Relaxed structures: Fm-3m Rh(100) on P-43m Cu3VS4(100)

8 cells of Rh(100) on 2 of Cu3VS4(100), with [010] along [011]; the film is strained by −0.4% and −0.4% in the plane and +0.5% along its normal. The learned potential PET-MAD placed the film on the substrate, for up to three pairs of terminations. DFT then relaxed up to 6 Å on each side of the interface, with the rest of the substrate held and the rest of the film rigid, and the same atoms of each slab alone.

The interface (Cu30Rh56S40V10), relaxed in r2SCAN+rVV10:
136
Lattice="5.3421 5.3421 0 -5.3421 5.3421 0 0 0 51.2" pbc="T T F"
Cu 2.665 2.666 6.632
S 1.368 1.368 7.794
S -1.421 3.92 7.767
S 1.411 6.751 7.768
S -1.375 9.304 7.795
V 2.668 8.008 9.007
Cu -0.009 2.705 9.06
Cu -2.638 5.33 9.059
Cu 2.629 5.346 9.062
V -2.674 8.008 9.112
Cu 0.004 7.966 9.062
S 3.941 6.736 10.316
S 1.395 9.279 10.316
S 1.396 3.938 10.356
S -1.406 6.737 10.357
Cu -2.669 2.671 11.72
Cu 2.669 2.674 11.756
S 1.397 1.397 13.137
S -1.397 3.945 13.137
S 3.945 3.945 13.137
S 1.397 6.739 13.137
V -2.671 2.671 14.411
Cu 0 2.671 14.411
V 2.671 2.671 14.411
Cu -2.671 5.342 14.411
Cu 2.671 5.342 14.411
Cu 0 8.013 14.411
S -1.397 1.397 15.685
S -3.945 3.945 15.685
S 1.397 3.945 15.685
S -1.397 6.739 15.685
Cu -2.671 2.671 17.082
Cu 2.671 2.671 17.082
S 1.397 1.397 18.479
S -1.397 3.945 18.479
S 3.945 3.945 18.479
S 1.397 6.739 18.479
V -2.671 2.671 19.753
Cu 0 2.671 19.753
V 2.671 2.671 19.753
Cu -2.671 5.342 19.753
Cu 2.671 5.342 19.753
Cu 0 8.013 19.753
S -1.397 1.397 21.027
S -3.945 3.945 21.027
S 1.397 3.945 21.027
S -1.397 6.739 21.027
Cu -2.671 2.671 22.424
Cu 2.671 2.671 22.424
S 1.397 1.397 23.821
S -1.397 3.945 23.821
S 3.945 3.945 23.821
S 1.397 6.739 23.821
V -2.671 2.671 25.095
Cu 0 2.671 25.095
V 2.671 2.671 25.095
Cu -2.671 5.342 25.095
Cu 2.671 5.342 25.095
Cu 0 8.013 25.095
S -1.397 1.397 26.369
S -3.945 3.945 26.369
S 1.397 3.945 26.369
S -1.397 6.739 26.369
Cu 2.631 2.631 27.75
Cu -2.59 2.752 27.763
S -1.382 9.3 29.037
S 1.409 6.753 29.123
S 1.385 1.385 29.174
S -1.349 3.993 29.195
Cu 2.914 5.421 30.245
Cu 0.077 8.255 30.253
Cu 0.013 2.667 30.375
Cu -2.676 5.355 30.375
V -2.637 2.705 30.542
V 2.701 2.701 30.457
Cu 0.817 6.157 31.243
S -1.315 1.357 31.797
S 1.376 3.928 31.771
S -3.982 4.027 31.799
S -1.414 6.718 31.77
Rh 2.631 5.348 33.109
Rh 0.008 7.97 33.109
Rh -2.668 2.672 33.237
Rh 0.003 2.671 33.165
Rh -2.667 5.343 33.166
Rh -2.674 8.008 33.23
Rh -0.019 10.662 33.242
Rh -0.039 5.301 33.393
Rh 3.991 6.658 35.149
Rh 1.319 9.33 35.149
Rh -1.354 3.985 35.2
Rh 1.335 3.984 35.171
Rh -4.026 6.655 35.182
Rh -1.355 6.674 35.171
Rh 1.326 6.665 35.19
Rh -1.341 9.341 35.169
Rh -0.015 2.651 37.04
Rh -2.688 5.324 37.04
Rh -0.012 5.327 37.048
Rh 2.662 5.327 37.04
Rh -2.684 7.997 37.018
Rh -0.012 8.001 37.04
Rh 2.654 7.993 37.033
Rh -0.015 10.666 37.041
Rh -1.349 3.99 38.94
Rh 1.322 3.99 38.94
Rh -4.02 6.661 38.94
Rh -1.349 6.661 38.94
Rh 1.322 6.661 38.94
Rh 3.993 6.661 38.94
Rh -1.349 9.332 38.94
Rh 1.322 9.332 38.94
Rh -0.013 2.654 40.841
Rh -2.684 5.325 40.841
Rh -0.013 5.325 40.841
Rh 2.658 5.325 40.841
Rh -2.684 7.996 40.841
Rh -0.013 7.996 40.841
Rh 2.658 7.996 40.841
Rh -0.013 10.667 40.841
Rh -1.347 3.988 42.741
Rh 1.324 3.988 42.741
Rh -4.019 6.659 42.741
Rh -1.347 6.659 42.741
Rh 1.324 6.659 42.741
Rh 3.995 6.659 42.741
Rh -1.347 9.33 42.741
Rh 1.324 9.33 42.741
Rh -0.009 2.651 44.561
Rh -2.68 5.322 44.561
Rh -0.009 5.322 44.561
Rh 2.662 5.322 44.561
Rh -2.68 7.994 44.561
Rh -0.009 7.994 44.561
Rh 2.662 7.994 44.561
Rh -0.009 10.665 44.561

The strained slab of Fm-3m Rh(100) alone (Rh56), relaxed in r2SCAN+rVV10:
56
Lattice="5.3421 5.3421 0 -5.3421 5.3421 0 0 0 25.6" pbc="T T F"
Rh -0.009 2.659 7.168
Rh -2.679 5.33 7.168
Rh -0.009 5.33 7.168
Rh 2.662 5.33 7.167
Rh -2.68 8.001 7.167
Rh -0.009 8.001 7.167
Rh 2.662 8.001 7.168
Rh -0.009 10.672 7.167
Rh -1.345 3.994 9
Rh 1.326 3.994 9
Rh -4.016 6.665 8.999
Rh -1.345 6.666 9
Rh 1.326 6.665 9
Rh 3.997 6.665 8.999
Rh -1.345 9.336 8.999
Rh 1.326 9.337 8.999
Rh -0.009 2.659 10.905
Rh -2.681 5.33 10.905
Rh -0.009 5.33 10.905
Rh 2.662 5.33 10.905
Rh -2.68 8.001 10.905
Rh -0.009 8.001 10.905
Rh 2.662 8.001 10.905
Rh -0.009 10.672 10.905
Rh -1.345 3.995 12.8
Rh 1.325 3.995 12.8
Rh -4.017 6.666 12.8
Rh -1.345 6.666 12.8
Rh 1.325 6.666 12.8
Rh 3.997 6.666 12.8
Rh -1.345 9.337 12.8
Rh 1.325 9.337 12.8
Rh -0.009 2.659 14.701
Rh -2.68 5.33 14.701
Rh -0.009 5.33 14.701
Rh 2.662 5.33 14.701
Rh -2.68 8.001 14.701
Rh -0.009 8.001 14.701
Rh 2.662 8.001 14.701
Rh -0.009 10.672 14.701
Rh -1.344 3.993 16.601
Rh 1.327 3.993 16.601
Rh -4.015 6.664 16.601
Rh -1.344 6.664 16.601
Rh 1.327 6.664 16.601
Rh 3.998 6.664 16.601
Rh -1.344 9.335 16.601
Rh 1.327 9.335 16.601
Rh -0.005 2.657 18.421
Rh -2.676 5.328 18.421
Rh -0.005 5.328 18.421
Rh 2.666 5.328 18.421
Rh -2.676 7.999 18.421
Rh -0.005 7.999 18.421
Rh 2.666 7.999 18.421
Rh -0.005 10.67 18.421
